Relaxed structures: R3m RbIO3(11-20) on I-42d CuGaS2(110)

3 cells of RbIO3(11-20) on 2 of CuGaS2(110), with [2-201] along [1-10]; the film is strained by −3.0% and −4.5% in the plane and +3.0% along its normal. The learned potential PET-MAD placed the film on the substrate, for up to three pairs of terminations. DFT then relaxed up to 6 Å on each side of the interface, with the rest of the substrate held and the rest of the film rigid, and the same atoms of each slab alone.

The interface (24 Cu, 24 Ga, 18 I, 54 O, 18 Rb and 48 S atoms), relaxed in r2SCAN+rVV10:
186
Lattice="4.3727 6.0972 0 -8.5019 6.0972 0 0 0 56" pbc="T T F"
S -3.189 2.337 7.271
S -5.254 8.434 7.271
S -7.486 5.406 7.595
S -1.048 5.406 7.595
Cu -1.369 3.237 8.124
Ga -5.573 6.471 8.116
Ga 0.864 6.471 8.116
Cu -3.434 9.334 8.124
Cu -6.149 8.968 9.292
Cu 0.289 8.968 9.292
S 0.088 2.283 9.503
S -4.242 5.25 9.47
S 2.195 5.25 9.47
Ga -2.126 6.092 9.468
Ga 4.312 6.092 9.468
S -1.976 8.38 9.503
S -3.174 2.287 11.337
Ga -1.013 3.061 11.347
Cu -5.294 6.093 11.332
Cu 1.143 6.093 11.332
S -5.239 8.384 11.337
Ga -3.078 9.158 11.347
S -7.455 5.346 11.354
S -1.018 5.346 11.354
Cu 0 0 13.223
S 0.029 2.285 13.225
Ga -4.251 3.049 13.223
Ga 2.186 3.049 13.223
S -4.22 5.337 13.221
S 2.218 5.337 13.221
Cu -2.065 6.097 13.223
S -2.035 8.382 13.225
S -3.187 2.288 15.1
Cu -1.032 3.049 15.099
S -1.003 5.334 15.097
Ga -5.283 6.097 15.099
Ga 1.154 6.097 15.099
S -5.252 8.385 15.1
Cu -3.097 9.146 15.099
S -3.067 11.431 15.097
Ga 0 0 16.974
S 0.031 2.288 16.973
Cu -4.251 3.049 16.974
Cu 2.186 3.049 16.974
S -4.221 5.334 16.976
S 2.216 5.334 16.976
Ga -2.065 6.097 16.974
S -2.033 8.385 16.973
S -5.254 8.382 18.848
S 1.183 8.382 18.848
Ga -1.032 3.049 18.85
S -7.438 5.337 18.852
S -1.001 5.337 18.852
Cu -5.283 6.097 18.85
Cu 1.154 6.097 18.85
Ga -3.097 9.146 18.85
Cu 0 0 20.726
S 0.029 2.285 20.728
Ga -4.251 3.049 20.726
Ga 2.186 3.049 20.726
S -4.22 5.337 20.724
S 2.218 5.337 20.724
Cu -2.065 6.097 20.726
S -2.035 8.382 20.728
S -3.187 2.288 22.603
Cu -1.032 3.049 22.602
S -1.003 5.334 22.6
Ga -5.283 6.097 22.602
Ga 1.154 6.097 22.602
S -5.252 8.385 22.603
Cu -3.097 9.146 22.602
S -3.067 11.431 22.6
S 0.047 2.298 24.455
S -4.222 5.34 24.496
S 2.229 5.333 24.501
Ga -8.491 6.109 24.47
Ga -2.063 6.107 24.469
S -2.054 8.392 24.466
Cu -6.296 9.143 24.507
Cu 0.09 9.159 24.452
Ga -1.089 3.046 26.3
S -7.396 5.347 26.347
S -0.954 5.336 26.327
S 1.159 8.338 26.293
S -5.241 8.346 26.39
Ga -3.088 9.159 26.364
Cu -5.179 6.049 26.475
Cu 1.259 6.046 26.479
Cu -2.44 6.246 27.713
Cu 3.9 6.166 27.683
Ga 2.005 3.064 28.087
Ga -4.246 3.156 28.091
S -0.115 2.25 28.172
S -2.01 8.412 28.214
S -4.287 5.337 28.458
S 2.065 5.271 28.49
O -3.285 2.425 29.628
O -6.142 8.484 29.902
Rb -0.446 6.394 30.75
O -3.012 7.276 30.824
O -1.249 3.727 31.047
I -3.035 3.519 31.132
Rb -0.841 0.665 31.237
I 1.619 3.512 31.206
Rb -5.412 6.168 31.426
I -2.936 8.978 31.374
O -1.146 9.306 31.504
O -5.311 10.184 31.826
O -3.032 2.179 32.345
O 1.24 2.213 32.402
O 0.879 5.185 33.136
O -3.246 8.591 33.109
O -3.106 11.432 33.125
O -3.237 5.137 33.203
O 2.951 6.548 34.421
Rb -1.062 3.414 34.499
I -7.393 6.444 34.542
I -3.1 6.395 34.516
I 1.134 6.384 34.483
O -1.288 6.587 34.573
O -5.586 6.652 34.609
Rb -0.951 9.537 34.593
Rb -5.267 9.595 34.674
O -3.272 5.26 35.916
O 1.02 5.26 35.916
O -3.19 11.357 35.916
O 0.979 2.208 36.417
O -3.231 8.306 36.417
O 1.06 8.306 36.417
I -3.132 3.375 37.792
I 1.16 3.375 37.792
O -1.271 3.494 37.79
Rb -5.298 6.476 37.792
Rb -1.006 6.476 37.792
Rb 3.285 6.476 37.792
I -3.051 9.472 37.792
O -5.482 9.591 37.79
O -1.19 9.591 37.79
O 0.979 2.212 39.169
O -3.231 8.309 39.169
O 1.06 8.309 39.169
O -3.272 5.257 39.67
O 1.02 5.257 39.67
O -3.19 11.354 39.67
Rb -1.047 3.427 41.044
I -7.383 6.424 41.045
I -3.091 6.424 41.045
I 1.2 6.424 41.045
O -5.522 6.543 41.043
O -1.231 6.542 41.043
O 3.061 6.543 41.043
Rb -5.257 9.524 41.044
Rb -0.965 9.524 41.044
O -3.272 5.26 42.422
O 1.02 5.26 42.422
O -3.19 11.357 42.422
O 0.979 2.208 42.923
O -3.231 8.306 42.923
O 1.06 8.306 42.923
I -3.168 3.407 44.3
I 1.123 3.407 44.3
O -1.336 3.6 44.298
Rb -5.324 6.543 44.295
Rb -1.033 6.543 44.295
Rb 3.259 6.543 44.295
I -3.087 9.505 44.3
O -5.547 9.697 44.298
O -1.255 9.697 44.298
O 0.999 2.258 45.719
O -3.211 8.356 45.719
O 1.08 8.356 45.719
O -3.298 5.387 46.047
O 0.994 5.387 46.047
O -3.217 11.485 46.047
Rb -1.037 3.411 47.429
Rb -5.247 9.508 47.429
Rb -0.956 9.508 47.429
I -7.398 6.279 47.633
I -3.107 6.279 47.633
I 1.185 6.279 47.633
O -5.581 6.589 47.566
O -1.289 6.589 47.566
O 3.002 6.589 47.566
O -3.185 4.86 48.752
O 1.107 4.86 48.752
O -3.104 10.958 48.752

The strained slab of R3m RbIO3(11-20) alone (18 I, 54 O and 18 Rb atoms), relaxed in r2SCAN+rVV10:
90
Lattice="4.3727 6.0972 0 -8.5019 6.0972 0 0 0 32" pbc="T T F"
O 1.135 1.695 6.686
O -3.076 7.792 6.686
O 1.216 7.792 6.686
I -3.068 3.103 7.79
I 1.223 3.103 7.791
O -1.264 3.4 7.849
I -2.987 9.2 7.79
O -5.474 9.498 7.849
O -1.183 9.498 7.849
Rb -5.22 6.32 7.987
Rb -0.929 6.32 7.987
Rb 3.363 6.32 7.987
O 1.036 2.214 9.361
O -3.174 8.312 9.361
O 1.118 8.312 9.361
O -3.185 5.174 9.716
O 1.107 5.174 9.716
O -3.104 11.271 9.716
Rb -1.002 3.355 11.128
I -7.347 6.32 11.121
I -3.056 6.32 11.121
I 1.236 6.32 11.121
O -5.531 6.501 11.119
O -1.239 6.501 11.119
O 3.053 6.501 11.119
Rb -5.212 9.453 11.128
Rb -0.921 9.453 11.128
O -3.201 5.139 12.497
O 1.09 5.139 12.497
O -3.12 11.237 12.497
O 1.05 2.087 12.998
O -3.161 8.185 12.998
O 1.131 8.185 12.998
I -3.061 3.254 14.372
I 1.23 3.254 14.372
O -1.201 3.373 14.37
Rb -5.227 6.355 14.372
Rb -0.936 6.355 14.372
Rb 3.356 6.355 14.372
I -2.98 9.351 14.372
O -5.411 9.47 14.37
O -1.12 9.47 14.37
O 1.05 2.091 15.75
O -3.161 8.188 15.75
O 1.131 8.188 15.75
O -3.201 5.136 16.251
O 1.09 5.136 16.251
O -3.12 11.233 16.251
Rb -0.976 3.306 17.625
I -7.312 6.303 17.625
I -3.021 6.303 17.625
I 1.271 6.303 17.625
O -5.452 6.422 17.623
O -1.16 6.422 17.623
O 3.131 6.422 17.623
Rb -5.187 9.403 17.625
Rb -0.895 9.403 17.625
O -3.201 5.139 19.002
O 1.09 5.139 19.002
O -3.12 11.237 19.002
O 1.05 2.087 19.504
O -3.161 8.185 19.504
O 1.131 8.185 19.504
I -3.098 3.287 20.881
I 1.193 3.287 20.881
O -1.266 3.479 20.878
Rb -5.254 6.422 20.875
Rb -0.962 6.422 20.875
Rb 3.329 6.422 20.875
I -3.017 9.384 20.881
O -5.476 9.577 20.878
O -1.185 9.577 20.878
O 1.069 2.138 22.3
O -3.141 8.235 22.3
O 1.151 8.235 22.3
O -3.228 5.266 22.628
O 1.064 5.266 22.628
O -3.146 11.364 22.628
Rb -0.967 3.29 24.009
Rb -5.177 9.387 24.009
Rb -0.886 9.387 24.009
O -5.511 6.468 24.146
O -1.219 6.468 24.146
O 3.072 6.468 24.146
I -7.328 6.159 24.214
I -3.036 6.159 24.214
I 1.255 6.159 24.214
O -3.115 4.739 25.332
O 1.177 4.739 25.332
O -3.033 10.837 25.332
